Relaxed structures: Fm-3m Au(111) on P-3m1 Sm2O2S(0001)

7 cells of Au(111) on 4 of Sm2O2S(0001), with [3-1-2] along [11-20]; the film is strained by +1.2% and +1.2% in the plane and −1.7% along its normal. The learned potential PET-MAD placed the film on the substrate, for up to three pairs of terminations. DFT then relaxed up to 6 Å on each side of the interface, with the rest of the substrate held and the rest of the film rigid, and the same atoms of each slab alone.

The interface (Au35O24S12Sm24), relaxed in r2SCAN+rVV10:
95
Lattice="7.7838 0 0 -3.8919 6.741 0 0 0 43.2" pbc="T T F"
O -0.001 2.246 6.687
O 3.891 2.246 6.687
O -1.946 5.616 6.687
O 1.945 5.616 6.687
Sm 1.945 1.122 7.243
Sm 5.837 1.122 7.243
Sm -0.001 4.492 7.243
Sm 3.891 4.492 7.243
S 3.889 0.001 9.092
S 7.781 0.001 9.092
S 1.944 3.371 9.092
S 5.835 3.371 9.092
Sm -0.004 2.245 10.938
Sm 3.888 2.245 10.938
Sm -1.95 5.616 10.938
Sm 1.942 5.616 10.938
O 1.946 1.123 11.474
O 5.838 1.123 11.474
O 0 4.494 11.474
O 3.892 4.494 11.474
O 0 2.247 13.209
O 3.892 2.247 13.209
O -1.946 5.617 13.209
O 1.946 5.617 13.209
Sm 1.946 1.123 13.812
Sm 5.838 1.123 13.812
Sm 0 4.494 13.812
Sm 3.892 4.494 13.812
S 0 0 15.702
S 3.892 0 15.702
S -1.946 3.37 15.702
S 1.946 3.37 15.702
Sm 0 2.247 17.591
Sm 3.892 2.247 17.591
Sm -1.946 5.617 17.591
Sm 1.946 5.617 17.591
O 1.946 1.123 18.194
O 5.838 1.123 18.194
O 0 4.494 18.194
O 3.892 4.494 18.194
O 0 2.247 19.929
O 3.892 2.247 19.929
O -1.946 5.617 19.929
O 1.946 5.617 19.929
Sm 1.947 1.124 20.529
Sm 5.838 1.124 20.529
Sm 0.001 4.495 20.529
Sm 3.893 4.494 20.529
S 0.007 0.001 22.412
S 3.891 0 22.428
S -1.941 3.376 22.412
S 1.948 3.376 22.408
Sm 0.008 2.247 24.283
Sm 3.912 2.259 24.316
Sm -1.956 5.628 24.327
Sm 1.952 5.619 24.314
O 5.876 1.117 24.832
O 1.958 1.167 24.842
O 3.888 4.5 24.789
O -0.02 4.475 24.857
Au 1.968 2.009 27.24
Au -0.268 3.972 27.231
Au 6.935 1.036 27.285
Au 4.164 0.103 27.363
Au 4.746 2.991 27.384
Au 2.519 4.906 27.379
Au -2.506 5.875 27.423
Au 0.271 2.344 29.581
Au 2.494 0.43 29.697
Au 5.29 1.364 29.693
Au 3.041 3.27 29.673
Au -1.915 4.253 29.688
Au 0.825 5.207 29.672
Au 3.6 6.198 29.701
Au 0.827 0.71 31.987
Au 3.607 1.673 31.987
Au -1.397 2.636 31.987
Au 1.383 3.599 31.987
Au 4.162 4.562 31.987
Au -0.841 5.525 31.987
Au 1.939 6.488 31.987
Au 4.167 0.066 34.315
Au 6.947 1.029 34.315
Au 1.943 1.992 34.315
Au 4.723 2.955 34.315
Au -0.28 3.918 34.315
Au 2.499 4.881 34.315
Au -2.505 5.844 34.315
Au 2.5 0.388 36.695
Au 5.28 1.351 36.695
Au 0.276 2.314 36.695
Au 3.056 3.277 36.695
Au -1.948 4.24 36.695
Au 0.832 5.203 36.695
Au 3.612 6.167 36.695

The strained slab of Fm-3m Au(111) alone (Au35), relaxed in r2SCAN+rVV10:
35
Lattice="7.7838 0 0 -3.8919 6.741 0 0 0 23.04" pbc="T T F"
Au 4.219 0.15 6.865
Au 6.999 1.113 6.865
Au 1.995 2.075 6.865
Au 4.775 3.039 6.865
Au -0.228 4.001 6.865
Au 2.551 4.965 6.865
Au -2.452 5.928 6.865
Au 2.546 0.468 9.211
Au 5.325 1.431 9.211
Au 0.322 2.394 9.211
Au 3.101 3.357 9.211
Au -1.902 4.32 9.211
Au 0.877 5.283 9.211
Au 3.658 6.246 9.211
Au 0.873 0.78 11.522
Au 3.653 1.743 11.522
Au -1.351 2.706 11.522
Au 1.429 3.669 11.522
Au 4.209 4.632 11.522
Au -0.795 5.595 11.522
Au 1.985 6.558 11.522
Au 4.214 0.137 13.85
Au 6.994 1.099 13.85
Au 1.99 2.062 13.85
Au 4.77 3.026 13.85
Au -0.234 3.989 13.85
Au 2.546 4.952 13.85
Au -2.458 5.914 13.85
Au 2.546 0.459 16.23
Au 5.327 1.422 16.23
Au 0.323 2.385 16.23
Au 3.103 3.348 16.23
Au -1.901 4.311 16.23
Au 0.879 5.274 16.23
Au 3.658 6.237 16.23
